Relaxed structures: TiP2O6F2

Sheets with different numbers of (0001) layers were taken from layered TiP2O6F2, stacked as in the bulk. Indices refer to the conventional cell of the ordered crystal (P-3m1). Each sheet stands free in vacuum, and its atoms and in-plane lattice relaxed.

TiP2O6F2 (P-3m1), relaxed in HSE06+D3 (VASP):
{"group": "P-3m1", "cell": {"a": 5.217, "c": 6.023}, "sites": [["F", "2d", "1/3", "2/3", 0.5068], ["O", "6i", 0.1733, 0.3465, 0.1848], ["P", "2d", "1/3", "2/3", 0.2509], ["Ti", "1a", 0, 0, 0]]}

TiP2O6F2 (P-3m1), relaxed in rVV10 (our DFT code):
{"group": "P-3m1", "cell": {"a": 5.297, "c": 5.874}, "sites": [["F", "2d", "1/3", "2/3", 0.5285], ["O", "6i", 0.1728, 0.3456, 0.1929], ["P", "2d", "1/3", "2/3", 0.2603], ["Ti", "1a", 0, 0, 0]]}

TiP2O6F2 (P-3m1), relaxed in r2SCAN+D3(BJ) (our DFT code):
{"group": "P-3m1", "cell": {"a": 5.237, "c": 5.851}, "sites": [["F", "2d", "1/3", "2/3", 0.523], ["O", "6i", 0.173, 0.3461, 0.1911], ["P", "2d", "1/3", "2/3", 0.2588], ["Ti", "1a", 0, 0, 0]]}

A sheet of TiP2O6F2 (P-3m1), 1 layer, unstable to distortion according to a learned potential, relaxed in HSE06+D3 (VASP):
11
Lattice="5.206 0 0 -2.603 4.5085 0 0 0 19.2083" pbc="T T F"
F 0 3.006 6.538
P 0 3.006 8.074
O 0 1.561 8.483
O -1.251 3.728 8.483
O 1.251 3.728 8.483
Ti 0 0 9.604
O 1.352 0.78 10.725
O 3.854 0.78 10.725
O 2.603 2.948 10.725
P 2.603 1.503 11.134
F 2.603 1.503 12.67

A sheet of TiP2O6F2 (P-3m1), 1 layer, unstable to distortion according to a learned potential, relaxed in rVV10 (our DFT code):
11
Lattice="5.2864 0 0 -2.6432 4.5781 0 0 0 19.2083" pbc="T T F"
F 0 3.052 6.491
P 0 3.052 8.056
O 0 1.581 8.465
O -1.274 3.788 8.465
O 1.274 3.788 8.465
Ti 0 0 9.604
O 1.369 0.791 10.743
O 3.917 0.791 10.743
O 2.643 2.997 10.743
P 2.643 1.526 11.152
F 2.643 1.526 12.717

A sheet of TiP2O6F2 (P-3m1), 1 layer, unstable to distortion according to a learned potential, relaxed in r2SCAN+D3(BJ) (our DFT code):
11
Lattice="5.2303 0 0 -2.6152 4.5296 0 0 0 19.2083" pbc="T T F"
F 0 3.02 6.536
P 0 3.02 8.074
O 0 1.567 8.481
O -1.258 3.746 8.481
O 1.258 3.746 8.481
Ti 0 0 9.604
O 1.357 0.784 10.728
O 3.873 0.784 10.728
O 2.615 2.963 10.728
P 2.615 1.51 11.134
F 2.615 1.51 12.672

A sheet of TiP2O6F2 (P-3m1), 2 layers, relaxed in HSE06+D3 (VASP):
22
Lattice="5.21 0 0 -2.605 4.512 0 0 0 25.0863" pbc="T T F"
F 0 3.008 6.41
P 0 3.008 7.946
O 0 1.563 8.354
O -1.252 3.731 8.354
O 1.252 3.731 8.354
Ti 0 0 9.473
O 1.353 0.781 10.591
O 3.857 0.781 10.591
O 2.605 2.95 10.591
P 2.605 1.504 10.992
F 2.605 1.504 12.533
F 0 3.008 12.553
P 0 3.008 14.095
O 0 1.562 14.495
O -1.252 3.731 14.495
O 1.252 3.731 14.495
Ti 0 0 15.613
O 1.353 0.781 16.732
O 3.857 0.781 16.732
O 2.605 2.949 16.732
P 2.605 1.504 17.14
F 2.605 1.504 18.676

A sheet of TiP2O6F2 (P-3m1), 2 layers, relaxed in rVV10 (our DFT code):
22
Lattice="5.2906 0 0 -2.6453 4.5818 0 0 0 25.0863" pbc="T T F"
F 0 3.055 6.471
P 0 3.055 8.036
O 0 1.583 8.444
O -1.274 3.79 8.444
O 1.274 3.79 8.444
Ti 0 0 9.581
O 1.37 0.791 10.717
O 3.92 0.791 10.717
O 2.645 2.999 10.717
P 2.645 1.527 11.115
F 0 3.055 12.396
F 2.645 1.527 12.69
P 0 3.055 13.971
O 0 1.582 14.369
O -1.275 3.791 14.369
O 1.275 3.791 14.369
Ti 0 0 15.506
O 1.371 0.792 16.642
O 3.92 0.792 16.642
O 2.645 2.999 16.642
P 2.645 1.527 17.05
F 2.645 1.527 18.615

A sheet of TiP2O6F2 (P-3m1), 2 layers, relaxed in r2SCAN+D3(BJ) (our DFT code):
22
Lattice="5.233 0 0 -2.6165 4.5319 0 0 0 25.0863" pbc="T T F"
F 0 3.021 6.528
P 0 3.021 8.066
O 0 1.568 8.472
O -1.258 3.748 8.472
O 1.258 3.748 8.472
Ti 0 0 9.594
O 1.358 0.784 10.715
O 3.875 0.784 10.715
O 2.616 2.964 10.715
P 2.616 1.511 11.112
F 0 3.021 12.428
F 2.616 1.511 12.658
P 0 3.021 13.974
O 0 1.568 14.372
O -1.259 3.748 14.372
O 1.259 3.748 14.372
Ti 0 0 15.492
O 1.358 0.784 16.615
O 3.875 0.784 16.615
O 2.616 2.964 16.615
P 2.616 1.511 17.02
F 2.616 1.511 18.559

A sheet of TiP2O6F2 (P-3m1), 3 layers, relaxed in HSE06+D3 (VASP):
33
Lattice="5.2103 0 0 -2.6052 4.5123 0 0 0 30.9643" pbc="T T F"
F 0 3.008 6.264
P 0 3.008 7.801
O 0 1.563 8.209
O -1.252 3.731 8.209
O 1.252 3.731 8.209
Ti 0 0 9.328
O 1.353 0.781 10.446
O 3.857 0.781 10.446
O 2.605 2.95 10.446
P 2.605 1.504 10.846
F 2.605 1.504 12.388
F 0 3.008 12.423
P 0 3.008 13.965
O 0 1.563 14.365
O -1.252 3.731 14.365
O 1.252 3.731 14.365
Ti 0 0 15.482
O 1.353 0.781 16.599
O 3.857 0.781 16.599
O 2.605 2.95 16.599
P 2.605 1.504 17
F 2.605 1.504 18.541
F 0 3.008 18.576
P 0 3.008 20.118
O 0 1.563 20.519
O -1.252 3.731 20.519
O 1.252 3.731 20.519
Ti 0 0 21.636
O 1.353 0.781 22.756
O 3.857 0.781 22.756
O 2.605 2.949 22.756
P 2.605 1.504 23.164
F 2.605 1.504 24.7

A sheet of TiP2O6F2 (P-3m1), 3 layers, relaxed in rVV10 (our DFT code):
33
Lattice="5.2925 0 0 -2.6463 4.5835 0 0 0 30.9643" pbc="T T F"
F 0 3.056 6.468
P 0 3.056 8.034
O 0 1.584 8.441
O -1.274 3.791 8.441
O 1.274 3.791 8.441
Ti 0 0 9.577
O 1.371 0.792 10.713
O 3.921 0.792 10.713
O 2.646 3 10.713
P 2.646 1.528 11.111
F 0 3.056 12.376
F 2.646 1.528 12.686
P 0 3.056 13.95
O 0 1.583 14.347
O -1.275 3.792 14.347
O 1.275 3.792 14.347
Ti 0 0 15.482
O 1.371 0.792 16.617
O 3.921 0.792 16.617
O 2.646 3 16.617
P 2.646 1.528 17.014
F 0 3.056 18.279
F 2.646 1.528 18.589
P 0 3.056 19.853
O 0 1.583 20.251
O -1.275 3.792 20.251
O 1.275 3.792 20.251
Ti 0 0 21.387
O 1.372 0.792 22.523
O 3.921 0.792 22.523
O 2.646 2.999 22.523
P 2.646 1.528 22.93
F 2.646 1.528 24.496

A sheet of TiP2O6F2 (P-3m1), 3 layers, relaxed in r2SCAN+D3(BJ) (our DFT code):
33
Lattice="5.2337 0 0 -2.6169 4.5326 0 0 0 30.9643" pbc="T T F"
F 0 3.022 6.523
P 0 3.022 8.062
O 0 1.569 8.468
O -1.258 3.748 8.468
O 1.258 3.748 8.468
Ti 0 0 9.589
O 1.358 0.784 10.71
O 3.876 0.784 10.71
O 2.617 2.964 10.71
P 2.617 1.511 11.107
F 0 3.022 12.419
F 2.617 1.511 12.653
P 0 3.022 13.965
O 0 1.568 14.362
O -1.259 3.748 14.362
O 1.259 3.748 14.362
Ti 0 0 15.482
O 1.358 0.784 16.602
O 3.876 0.784 16.602
O 2.617 2.964 16.602
P 2.617 1.511 16.999
F 0 3.022 18.311
F 2.617 1.511 18.545
P 0 3.022 19.857
O 0 1.568 20.254
O -1.259 3.748 20.254
O 1.259 3.748 20.254
Ti 0 0 21.375
O 1.358 0.784 22.497
O 3.875 0.784 22.497
O 2.617 2.964 22.497
P 2.617 1.511 22.902
F 2.617 1.511 24.441
